Relaxed surfaces of LiRbBa2Th4CO3F12 (Cmme)

Miller indices refer to the conventional cell with roughly a = 8.0 Å, b = 8.0 Å, c = 22.8 Å. A slab's termination, or an adsorbate's site, needn't be the most stable one. Unless it was free, the lattice is the bulk crystal's, which may come from another functional.

A (001) slab (4 Ba, 2 C, 24 F, 2 Li, 6 O, 2 Rb and 8 Th atoms), relaxed in r2SCAN+rVV10:
48
Lattice="5.656 0 0 -0.0175 5.656 0 0 0 38.6859" pbc="T T F"
Rb 0.028 2.791 8.229
F 4.219 4.252 9.784
F 1.417 1.406 9.907
F 4.262 1.443 9.935
F 1.372 4.218 9.935
Th 2.857 2.872 11.34
Th 5.595 5.618 11.34
O 1.406 1.418 12.65
O 4.234 1.415 12.653
O 1.4 4.246 12.653
C 4.228 4.242 12.651
Th 5.608 2.867 13.964
Th 2.847 5.619 13.962
F 1.409 1.415 15.365
F 4.237 1.415 15.362
F 1.4 4.243 15.362
F 4.227 4.244 15.475
Ba 0.007 0.009 17.385
F 2.806 0.022 17.378
F 0.011 2.809 17.377
Ba 2.81 2.821 17.385
Li 2.827 0.001 19.343
F 4.236 1.415 19.343
Li 5.646 2.829 19.343
F 1.4 4.243 19.343
F 4.227 4.243 19.318
F 1.408 1.415 19.368
Ba 2.826 2.837 21.301
F 5.626 2.85 21.307
F 2.83 5.637 21.309
Ba 5.629 5.649 21.301
F 1.408 1.416 23.211
F 4.237 1.415 23.323
F 1.4 4.243 23.323
F 4.228 4.243 23.321
Th 2.789 0.039 24.722
Th 0.028 2.791 24.724
C 1.409 1.414 26.034
O 4.237 1.418 26.033
O 1.397 4.243 26.033
O 4.225 4.246 26.036
Th 0.038 0.044 27.346
Th 2.776 2.79 27.346
F 4.209 1.39 28.751
F 4.237 4.234 28.779
F 1.425 4.271 28.751
F 1.399 1.424 28.902
Rb 2.848 5.619 30.457

A (001) slab (4 Ba, 2 C, 24 F, 2 Li, 6 O, 2 Rb and 8 Th atoms), relaxed in r2SCAN+rVV10 with the first 26 atoms held:
48
Lattice="5.656 0 0 -0.0175 5.656 0 0 0 38.5765" pbc="T T F"
F 4.238 1.414 13.388
F 1.401 4.242 13.388
F 4.229 4.242 13.41
F 1.41 1.414 13.51
Rb 2.828 0 15.365
Rb -0.009 2.828 15.365
F 4.229 4.242 17.22
F 1.41 1.414 17.319
F 4.238 1.414 17.341
F 1.401 4.242 17.341
Th 2.858 2.867 18.755
Th 5.599 5.617 18.755
O 1.41 1.414 20.065
O 4.238 1.414 20.065
O 1.401 4.242 20.065
C 4.229 4.242 20.067
Th 5.609 2.866 21.377
Th 2.849 5.618 21.377
F 1.41 1.414 22.78
F 4.238 1.414 22.776
F 1.401 4.242 22.776
F 4.229 4.242 22.889
Ba 0.008 0.008 24.799
F 2.808 0.02 24.792
F 0.011 2.808 24.792
Ba 2.811 2.82 24.799
F 4.229 4.242 8.033
F 4.238 1.414 8.068
F 1.401 4.242 8.068
Th 5.607 2.868 9.355
Th 2.851 5.616 9.355
C 1.41 1.414 10.526
O 4.238 1.414 10.732
O 1.401 4.242 10.732
O 4.229 4.242 10.706
Th 0.059 0.059 11.97
Th 2.76 2.769 11.97
F 4.229 4.242 26.604
F 4.238 1.414 26.794
Li 5.591 2.884 26.768
F 1.401 4.242 26.794
Li 2.867 5.6 26.768
F 1.41 1.414 26.854
Ba 0.056 0.056 28.731
Ba 2.763 2.772 28.731
F 5.433 3.041 28.758
F 3.024 5.443 28.758
F 1.41 1.414 30.285

A (001) slab (8 Ba, 4 C, 48 F, 4 Li, 12 O, 4 Rb and 16 Th atoms), relaxed in r2SCAN+rVV10 with the first 54 atoms held:
96
Lattice="5.656 0 0 -0.0175 5.656 0 0 0 61.4717" pbc="T T F"
Li 2.828 0 19.343
F 4.238 1.414 19.343
Li -0.009 2.828 19.343
F 1.401 4.242 19.343
F 4.229 4.242 19.317
F 1.41 1.414 19.368
Ba 2.827 2.836 21.302
F 5.627 2.848 21.309
F 2.831 5.636 21.309
Ba 5.63 5.648 21.302
F 1.41 1.414 23.212
F 4.238 1.414 23.325
F 1.401 4.242 23.325
F 4.229 4.242 23.321
Th 2.79 0.038 24.724
Th 0.03 2.79 24.724
C 1.41 1.414 26.033
O 4.238 1.414 26.035
O 1.401 4.242 26.035
O 4.229 4.242 26.036
Th 0.039 0.039 27.346
Th 2.78 2.789 27.346
F 4.238 1.414 28.759
F 1.401 4.242 28.759
F 4.229 4.242 28.781
F 1.41 1.414 28.881
Rb 2.828 0 30.736
Rb -0.009 2.828 30.736
F 4.229 4.242 32.591
F 1.41 1.414 32.69
F 4.238 1.414 32.713
F 1.401 4.242 32.713
Th 2.858 2.867 34.126
Th 5.599 5.617 34.126
O 1.41 1.414 35.436
O 4.238 1.414 35.436
O 1.401 4.242 35.436
C 4.229 4.242 35.438
Th 5.609 2.866 36.748
Th 2.849 5.618 36.748
F 4.238 1.414 38.147
F 1.401 4.242 38.147
F 1.41 1.414 38.151
F 4.229 4.242 38.26
Ba 0.008 0.008 40.17
F 2.808 0.02 40.163
F 0.011 2.808 40.163
Ba 2.811 2.82 40.17
Li 2.828 0 42.129
F 4.238 1.414 42.129
Li -0.009 2.828 42.129
F 1.401 4.242 42.129
F 4.229 4.242 42.103
F 1.41 1.414 42.154
Rb 0.028 2.791 8.229
F 4.219 4.252 9.784
F 1.417 1.406 9.907
F 4.262 1.443 9.935
F 1.372 4.218 9.935
Th 2.857 2.872 11.34
Th 5.595 5.618 11.34
O 1.406 1.418 12.65
O 4.234 1.415 12.653
O 1.4 4.246 12.653
C 4.228 4.242 12.651
Th 5.608 2.867 13.964
Th 2.847 5.619 13.962
F 1.409 1.415 15.365
F 4.237 1.415 15.362
F 1.4 4.243 15.362
F 4.227 4.244 15.475
Ba 0.007 0.009 17.385
F 2.806 0.022 17.378
F 0.011 2.809 17.377
Ba 2.81 2.821 17.385
Ba 2.826 2.837 44.087
F 5.626 2.85 44.093
F 2.83 5.637 44.095
Ba 5.629 5.649 44.087
F 1.408 1.416 45.997
F 4.237 1.415 46.109
F 1.4 4.243 46.109
F 4.228 4.243 46.107
Th 2.789 0.039 47.508
Th 0.028 2.791 47.509
C 1.409 1.414 48.82
O 4.237 1.418 48.819
O 1.397 4.243 48.819
O 4.225 4.246 48.822
Th 0.038 0.044 50.132
Th 2.776 2.79 50.132
F 4.209 1.39 51.537
F 1.425 4.271 51.537
F 4.237 4.234 51.565
F 1.399 1.424 51.688
Rb 2.848 5.619 53.243
